Relaxed crystal structures

InGa3P4 (P-43m), relaxed in r2SCANh:
{"group": "P-43m", "cell": {"a": 5.555}, "sites": [["In", "1a", 0, 0, 0], ["Ga", "3c", 0, 0.5, 0.5], ["P", "4e", 0.2603, 0.2603, 0.2603]]}

In4AsP3 (Amm2), relaxed in r2SCANh:
{"group": "Amm2", "cell": {"a": 4.204, "b": 8.405, "c": 11.864}, "sites": [["In", "2a", 0, 0, 0], ["In", "2a", 0, 0, 0.4955], ["In", "4e", 0.5, 0.2456, 0.2438], ["As", "2b", 0.5, 0, 0.8704], ["P", "2b", 0.5, 0, 0.3709], ["P", "4d", 0, 0.2494, 0.6207]]}

SrIn2P2 (P63/mmc), relaxed in r2SCANh:
{"group": "P6_3/mmc", "cell": {"a": 4.114, "c": 17.91}, "sites": [["Sr", "2a", 0, 0, 0], ["In", "4f", "1/3", "2/3", 0.1722], ["P", "4f", "1/3", "2/3", 0.6091]]}

InAl2P3 (Cc), relaxed in r2SCANh:
{"group": "Cc", "cell": {"a": 6.857, "b": 11.896, "c": 6.852, "beta": 109.31}, "sites": [["In", "4a", 0, 0.0863, 0], ["Al", "4a", 0.0001, 0.4172, 1.0001], ["Al", "4a", 0.0006, 0.2535, 0.5007], ["P", "4a", 0.107, 0.4179, 0.3674], ["P", "4a", 0.133, 0.2608, 0.8691], ["P", "4a", 0.1368, 0.0929, 0.3904]]}

InAl2P3 (Imm2), relaxed in r2SCANh:
{"group": "Imm2", "cell": {"a": 3.962, "b": 11.893, "c": 5.6}, "sites": [["In", "2a", 0, 0, 0], ["Al", "4d", 0, 0.3311, -0.0008], ["P", "2b", 0, 0.5, 0.2206], ["P", "4d", 0, 0.1754, 0.2627]]}

In5P3Te3 (Pmm2), relaxed in r2SCANh:
{"group": "Pmm2", "cell": {"a": 4.261, "b": 12.854, "c": 6.06}, "sites": [["In", "1a", 0, 0, 0], ["In", "2g", 0, 0.3291, 0.0373], ["In", "2h", 0.5, 0.1557, 0.4985], ["P", "1c", 0.5, 0, 0.7596], ["P", "2g", 0, 0.1586, 0.2581], ["Te", "1b", 0, 0.5, 0.3061], ["Te", "2h", 0.5, 0.3436, 0.7343]]}

In5P3Te3 (Cm), relaxed in r2SCANh:
{"group": "Cm", "cell": {"a": 7.384, "b": 12.872, "c": 7.353, "beta": 108.74}, "sites": [["In", "4b", 0, 0.351, 0], ["In", "4b", -0.0238, 0.1776, 0.4851], ["In", "2a", 0.5157, 0, 0.5328], ["P", "4b", 0.1109, 0.3384, 0.371], ["P", "2a", 0.658, 0, 0.8926], ["Te", "2a", 0.1117, 0, 0.3408], ["Te", "4b", 0.0936, 0.1538, 0.8855]]}

In2AlP3 (I-4m2), relaxed in r2SCANh:
{"group": "I-4m2", "cell": {"a": 4.064, "c": 17.234}, "sites": [["In", "4e", 0, 0, 0.3376], ["Al", "2a", 0, 0, 0], ["P", "2c", 0, 0.5, 0.25], ["P", "4f", 0, 0.5, 0.5739]]}

In2AlP3 (Imm2), relaxed in r2SCANh:
{"group": "Imm2", "cell": {"a": 4.06, "b": 12.19, "c": 5.742}, "sites": [["Al", "2a", 0, 0, 0], ["In", "4d", 0, 0.336, -0.0002], ["P", "2b", 0, 0.5, 0.2764], ["P", "4d", 0, 0.1588, 0.2355]]}
